Relaxed structures from a DFT study of cyclo[CCHCHCHCH] adsorbed on Co/Si-terminated CoSi2(110)

They can include metastable forms and reference structures, such as a clean host or a free molecule. Learned potentials proposed many of the starting structures, and made any amorphous part.

A slab (C5Co30H4Si60), relaxed in rev-vdW-DF2 with the first 54 atoms held:
99
Lattice="11.3475 0 0 -3.7825 10.6985 0 0 0 25" pbc="T T F"
Co 0 0 6
Si 6.935 0.446 6
Si 9.456 1.337 6
Co 5.043 1.783 6
Si 0.63 2.229 6
Si 3.152 3.12 6
Co -1.261 3.566 6
Si 5.674 4.012 6
Si 8.195 4.904 6
Co 3.783 5.349 6
Si -0.63 5.795 6
Si 1.891 6.687 6
Co -2.522 7.132 6
Si 4.413 7.578 6
Si 6.935 8.47 6
Co 2.522 8.915 6
Si -1.891 9.361 6
Si 0.63 10.253 6
Si 1.261 0.446 7.891
Co 8.195 0.892 7.891
Si 3.783 1.337 7.891
Si 6.304 2.229 7.891
Co 1.891 2.675 7.891
Si 8.826 3.12 7.891
Si 0 4.012 7.891
Co 6.935 4.458 7.891
Si 2.522 4.904 7.891
Si 5.043 5.795 7.891
Co 0.63 6.241 7.891
Si 7.565 6.687 7.891
Si -1.261 7.578 7.891
Co 5.674 8.024 7.891
Si 1.261 8.47 7.891
Si 3.782 9.361 7.891
Co -0.63 9.807 7.891
Si 6.304 10.253 7.891
Co 0 0 9.783
Si 6.935 0.446 9.783
Si 9.456 1.337 9.783
Co 5.043 1.783 9.783
Si 0.63 2.229 9.783
Si 3.152 3.12 9.783
Co -1.261 3.566 9.783
Si 5.674 4.012 9.783
Si 8.195 4.904 9.783
Co 3.783 5.349 9.783
Si -0.63 5.795 9.783
Si 1.891 6.687 9.783
Co -2.522 7.132 9.783
Si 4.413 7.578 9.783
Si 6.935 8.47 9.783
Co 2.522 8.915 9.783
Si -1.891 9.361 9.783
Si 0.63 10.253 9.783
Co 1.89 2.655 11.627
Co 0.641 6.225 11.607
Co -0.625 9.825 11.611
Si 1.25 0.426 11.689
Co 8.184 0.89 11.655
Si 3.792 1.34 11.695
Si 6.291 2.241 11.696
Si 8.829 3.104 11.668
Si -0.005 3.994 11.679
Co 6.962 4.496 11.739
Si 2.511 4.884 11.671
Si 5.025 5.775 11.688
Si -1.236 7.595 11.66
Co 5.69 8.012 11.735
Si 1.252 8.463 11.684
Si 3.768 9.368 11.676
Si 6.301 10.255 11.681
Si 7.642 6.713 11.751
Si 4.231 7.523 13.377
Si 6.9 0.432 13.502
Si 9.489 1.327 13.543
Si 0.593 2.212 13.507
Si 3.089 3.081 13.547
Co 10.055 3.567 13.536
Si 5.595 3.991 13.49
Co 3.707 5.311 13.548
Si -0.564 5.739 13.499
Co 2.472 8.912 13.549
Co 7.565 10.662 13.548
Co 5.021 1.774 13.577
Si 1.806 6.658 13.584
Co -2.315 7.199 13.595
Si 6.956 8.429 13.624
Si -1.846 9.397 13.559
Si 0.568 10.242 13.552
Si 8.173 4.897 13.703
C 7.873 6.261 15.006
H 5.708 6.789 15.266
C 6.723 7.209 15.268
C 8.901 6.682 15.89
H -1.505 6.158 16.049
C 7.122 8.012 16.43
C 8.419 7.729 16.755
H 6.483 8.763 16.892
H -2.336 8.21 17.531

A slab (C5Co30H4Si60), relaxed in rev-vdW-DF2 with the first 54 atoms held:
99
Lattice="11.3475 0 0 -3.7825 10.6985 0 0 0 25" pbc="T T F"
Co 0 0 6
Si 6.935 0.446 6
Si 9.456 1.337 6
Co 5.043 1.783 6
Si 0.63 2.229 6
Si 3.152 3.12 6
Co -1.261 3.566 6
Si 5.674 4.012 6
Si 8.195 4.904 6
Co 3.783 5.349 6
Si -0.63 5.795 6
Si 1.891 6.687 6
Co -2.522 7.132 6
Si 4.413 7.578 6
Si 6.935 8.47 6
Co 2.522 8.915 6
Si -1.891 9.361 6
Si 0.63 10.253 6
Si 1.261 0.446 7.891
Co 8.195 0.892 7.891
Si 3.783 1.337 7.891
Si 6.304 2.229 7.891
Co 1.891 2.675 7.891
Si 8.826 3.12 7.891
Si 0 4.012 7.891
Co 6.935 4.458 7.891
Si 2.522 4.904 7.891
Si 5.043 5.795 7.891
Co 0.63 6.241 7.891
Si 7.565 6.687 7.891
Si -1.261 7.578 7.891
Co 5.674 8.024 7.891
Si 1.261 8.47 7.891
Si 3.782 9.361 7.891
Co -0.63 9.807 7.891
Si 6.304 10.253 7.891
Co 0 0 9.783
Si 6.935 0.446 9.783
Si 9.456 1.337 9.783
Co 5.043 1.783 9.783
Si 0.63 2.229 9.783
Si 3.152 3.12 9.783
Co -1.261 3.566 9.783
Si 5.674 4.012 9.783
Si 8.195 4.904 9.783
Co 3.783 5.349 9.783
Si -0.63 5.795 9.783
Si 1.891 6.687 9.783
Co -2.522 7.132 9.783
Si 4.413 7.578 9.783
Si 6.935 8.47 9.783
Co 2.522 8.915 9.783
Si -1.891 9.361 9.783
Si 0.63 10.253 9.783
Co 8.206 0.876 11.606
Co 6.939 4.476 11.611
Co 5.672 8.005 11.629
Si 1.242 0.427 11.688
Si 6.329 2.247 11.658
Co 1.907 2.663 11.735
Si 8.817 3.114 11.684
Si -0.015 4.02 11.676
Si 2.517 4.907 11.681
Si 5.033 5.777 11.688
Co 0.619 6.24 11.654
Si 7.574 6.69 11.694
Si -1.274 7.591 11.696
Si 1.264 8.454 11.668
Si 3.777 9.344 11.679
Co -0.603 9.846 11.739
Si 6.294 10.234 11.671
Si 3.859 1.364 11.75
Si 0.448 2.175 13.376
Si 7 0.391 13.498
Co 10.036 3.564 13.549
Co 3.781 5.315 13.546
Si -0.664 5.782 13.502
Si 1.922 6.678 13.543
Si 4.373 7.563 13.505
Si 6.874 8.432 13.546
Co 2.488 8.918 13.537
Si -1.97 9.341 13.491
Co 7.489 10.661 13.548
Si 9.371 1.31 13.584
Co 5.25 1.853 13.593
Si 3.172 3.083 13.621
Si 5.719 4.051 13.56
Si 8.131 4.894 13.552
Co 8.803 7.124 13.576
Si 0.607 10.248 13.706
C 4.09 0.919 15.005
H 1.924 1.447 15.265
C 2.939 1.867 15.265
C 5.12 1.348 15.883
H 6.062 0.827 16.043
C 3.339 2.677 16.421
C 4.638 2.4 16.742
H 2.698 3.43 16.878
H 5.233 2.888 17.512

A slab (C5Co30H4Si60), relaxed in rev-vdW-DF2 with the first 54 atoms held:
99
Lattice="11.3475 0 0 -3.7825 10.6985 0 0 0 25" pbc="T T F"
Co 0 0 6
Si 6.935 0.446 6
Si 9.456 1.337 6
Co 5.043 1.783 6
Si 0.63 2.229 6
Si 3.152 3.12 6
Co -1.261 3.566 6
Si 5.674 4.012 6
Si 8.195 4.904 6
Co 3.783 5.349 6
Si -0.63 5.795 6
Si 1.891 6.687 6
Co -2.522 7.132 6
Si 4.413 7.578 6
Si 6.935 8.47 6
Co 2.522 8.915 6
Si -1.891 9.361 6
Si 0.63 10.253 6
Si 1.261 0.446 7.891
Co 8.195 0.892 7.891
Si 3.783 1.337 7.891
Si 6.304 2.229 7.891
Co 1.891 2.675 7.891
Si 8.826 3.12 7.891
Si 0 4.012 7.891
Co 6.935 4.458 7.891
Si 2.522 4.904 7.891
Si 5.043 5.795 7.891
Co 0.63 6.241 7.891
Si 7.565 6.687 7.891
Si -1.261 7.578 7.891
Co 5.674 8.024 7.891
Si 1.261 8.47 7.891
Si 3.782 9.361 7.891
Co -0.63 9.807 7.891
Si 6.304 10.253 7.891
Co 0 0 9.783
Si 6.935 0.446 9.783
Si 9.456 1.337 9.783
Co 5.043 1.783 9.783
Si 0.63 2.229 9.783
Si 3.152 3.12 9.783
Co -1.261 3.566 9.783
Si 5.674 4.012 9.783
Si 8.195 4.904 9.783
Co 3.783 5.349 9.783
Si -0.63 5.795 9.783
Si 1.891 6.687 9.783
Co -2.522 7.132 9.783
Si 4.413 7.578 9.783
Si 6.935 8.47 9.783
Co 2.522 8.915 9.783
Si -1.891 9.361 9.783
Si 0.63 10.253 9.783
Si 1.117 8.444 11.441
Co 6.913 4.425 11.598
Co 0.673 6.248 11.628
Si 1.226 0.439 11.708
Si 3.746 1.32 11.682
Si 6.281 2.208 11.73
Co 1.852 2.675 11.676
Si 8.81 3.132 11.677
Si -0.004 4.048 11.675
Si 2.541 4.902 11.695
Si 5.051 5.771 11.693
Si 7.581 6.624 11.673
Si -1.271 7.532 11.695
Si 3.756 9.355 11.688
Co -0.674 9.79 11.662
Si 6.285 10.227 11.652
Co 8.21 0.891 11.78
Co 5.708 7.996 11.755
Co 2.1 8.803 13.278
Si 0.492 2.261 13.498
Si 3.157 3.149 13.507
Co -1.324 3.827 13.525
Si 5.655 3.977 13.548
Co 3.815 5.358 13.548
Si 4.213 7.764 13.547
Co 7.461 10.645 13.521
Si 6.808 0.258 13.558
Si 9.451 1.57 13.64
Co 4.97 1.766 13.553
Si 7.966 4.801 13.613
Co -2.401 6.862 13.558
Si 7.151 8.277 13.613
Si -1.908 9.24 13.551
Si -0.341 5.885 13.67
Si 1.939 6.585 13.693
Si 0.469 10.324 13.699
C 6.25 9.285 14.907
C 4.756 9.025 14.954
C 4.077 10.442 15.121
C 9.041 0.72 15.361
C 6.522 10.575 15.403
H 11.204 0.185 15.944
H 4.608 8.457 15.895
H 3.39 10.434 15.981
H 8.89 1.426 16.188

A slab (C5Co30H4Si60), relaxed in rev-vdW-DF2 with the first 54 atoms held:
99
Lattice="11.3475 0 0 -3.7825 10.6985 0 0 0 25" pbc="T T F"
Co 0 0 6
Si 6.935 0.446 6
Si 9.456 1.337 6
Co 5.043 1.783 6
Si 0.63 2.229 6
Si 3.152 3.12 6
Co -1.261 3.566 6
Si 5.674 4.012 6
Si 8.195 4.904 6
Co 3.783 5.349 6
Si -0.63 5.795 6
Si 1.891 6.687 6
Co -2.522 7.132 6
Si 4.413 7.578 6
Si 6.935 8.47 6
Co 2.522 8.915 6
Si -1.891 9.361 6
Si 0.63 10.253 6
Si 1.261 0.446 7.891
Co 8.195 0.892 7.891
Si 3.783 1.337 7.891
Si 6.304 2.229 7.891
Co 1.891 2.675 7.891
Si 8.826 3.12 7.891
Si 0 4.012 7.891
Co 6.935 4.458 7.891
Si 2.522 4.904 7.891
Si 5.043 5.795 7.891
Co 0.63 6.241 7.891
Si 7.565 6.687 7.891
Si -1.261 7.578 7.891
Co 5.674 8.024 7.891
Si 1.261 8.47 7.891
Si 3.782 9.361 7.891
Co -0.63 9.807 7.891
Si 6.304 10.253 7.891
Co 0 0 9.783
Si 6.935 0.446 9.783
Si 9.456 1.337 9.783
Co 5.043 1.783 9.783
Si 0.63 2.229 9.783
Si 3.152 3.12 9.783
Co -1.261 3.566 9.783
Si 5.674 4.012 9.783
Si 8.195 4.904 9.783
Co 3.783 5.349 9.783
Si -0.63 5.795 9.783
Si 1.891 6.687 9.783
Co -2.522 7.132 9.783
Si 4.413 7.578 9.783
Si 6.935 8.47 9.783
Co 2.522 8.915 9.783
Si -1.891 9.361 9.783
Si 0.63 10.253 9.783
Si -1.116 7.597 11.449
Co 8.224 0.913 11.6
Co -0.675 9.799 11.63
Si 1.244 0.463 11.693
Si 3.778 1.306 11.677
Si 6.326 2.193 11.662
Co 1.912 2.684 11.661
Si 8.847 3.134 11.717
Si 0.021 4.043 11.687
Co 6.918 4.43 11.746
Si 2.562 4.911 11.711
Si 5.066 5.801 11.656
Co 0.69 6.261 11.662
Si 7.587 6.703 11.688
Si 1.272 8.519 11.691
Si 3.777 9.403 11.687
Si 6.306 10.27 11.713
Co 5.656 8.029 11.787
Co -2.122 7.289 13.283
Co -0.02 0.068 13.549
Co 5.113 1.524 13.53
Si 0.616 2.275 13.516
Si 3.244 3.065 13.508
Si 8.242 5.175 13.539
Co 3.894 5.373 13.528
Si 1.943 6.807 13.548
Co 2.395 9.177 13.549
Si 7.167 0.534 13.61
Si 9.464 1.404 13.551
Co -1.24 3.638 13.557
Si 5.63 3.739 13.609
Si 4.254 7.765 13.645
Si 7.129 8.407 13.563
Si -0.486 5.768 13.683
Si -1.94 9.511 13.7
Si 0.344 10.163 13.67
C 5.688 5.089 14.904
C 7.014 5.821 14.947
C 6.653 7.35 15.125
C 4.666 5.921 15.405
C 5.121 7.37 15.367
H 7.491 5.47 15.884
H 3.772 5.597 15.946
H 7.197 7.772 15.985
H 4.797 8.018 16.192

A slab (C5Co30H4Si60), relaxed in rev-vdW-DF2 with the first 54 atoms held:
99
Lattice="11.3475 0 0 -3.7825 10.6985 0 0 0 25" pbc="T T F"
Co 0 0 6
Si 6.935 0.446 6
Si 9.456 1.337 6
Co 5.043 1.783 6
Si 0.63 2.229 6
Si 3.152 3.12 6
Co -1.261 3.566 6
Si 5.674 4.012 6
Si 8.195 4.904 6
Co 3.783 5.349 6
Si -0.63 5.795 6
Si 1.891 6.687 6
Co -2.522 7.132 6
Si 4.413 7.578 6
Si 6.935 8.47 6
Co 2.522 8.915 6
Si -1.891 9.361 6
Si 0.63 10.253 6
Si 1.261 0.446 7.891
Co 8.195 0.892 7.891
Si 3.783 1.337 7.891
Si 6.304 2.229 7.891
Co 1.891 2.675 7.891
Si 8.826 3.12 7.891
Si 0 4.012 7.891
Co 6.935 4.458 7.891
Si 2.522 4.904 7.891
Si 5.043 5.795 7.891
Co 0.63 6.241 7.891
Si 7.565 6.687 7.891
Si -1.261 7.578 7.891
Co 5.674 8.024 7.891
Si 1.261 8.47 7.891
Si 3.782 9.361 7.891
Co -0.63 9.807 7.891
Si 6.304 10.253 7.891
Co 0 0 9.783
Si 6.935 0.446 9.783
Si 9.456 1.337 9.783
Co 5.043 1.783 9.783
Si 0.63 2.229 9.783
Si 3.152 3.12 9.783
Co -1.261 3.566 9.783
Si 5.674 4.012 9.783
Si 8.195 4.904 9.783
Co 3.783 5.349 9.783
Si -0.63 5.795 9.783
Si 1.891 6.687 9.783
Co -2.522 7.132 9.783
Si 4.413 7.578 9.783
Si 6.935 8.47 9.783
Co 2.522 8.915 9.783
Si -1.891 9.361 9.783
Si 0.63 10.253 9.783
Co 8.201 0.91 11.61
Co 6.933 4.439 11.628
Co 5.684 8.008 11.606
Si 1.247 0.453 11.676
Si 3.779 1.34 11.681
Si 6.294 2.21 11.688
Co 1.88 2.673 11.655
Si 8.836 3.124 11.695
Si -0.013 4.025 11.696
Si 2.525 4.887 11.668
Si 5.038 5.778 11.679
Co 0.658 6.28 11.739
Si 7.555 6.668 11.671
Si -1.28 7.559 11.688
Si 3.809 9.38 11.658
Co -0.614 9.795 11.735
Si 6.295 10.246 11.684
Si 1.338 8.496 11.751
Si -2.073 9.307 13.377
Co 5.043 1.748 13.546
Si 0.596 2.215 13.502
Si 3.185 3.112 13.543
Si 5.635 3.996 13.505
Si 8.134 4.865 13.546
Co 3.75 5.352 13.537
Si -0.709 5.775 13.49
Co 8.75 7.095 13.549
Si 4.479 7.523 13.498
Co 7.515 10.696 13.549
Si 6.981 0.485 13.56
Si 9.393 1.328 13.552
Co 10.065 3.559 13.576
Si 6.849 8.442 13.584
Co 2.731 8.985 13.593
Si 0.651 10.215 13.621
Si 1.869 6.683 13.704
C 1.571 8.051 15.005
H -0.593 8.582 15.274
C 0.423 9.002 15.268
C 2.604 8.479 15.88
H 3.544 7.953 16.041
C 0.828 9.813 16.423
C 2.126 9.533 16.741
H 0.191 10.567 16.883
H 2.724 10.018 17.51
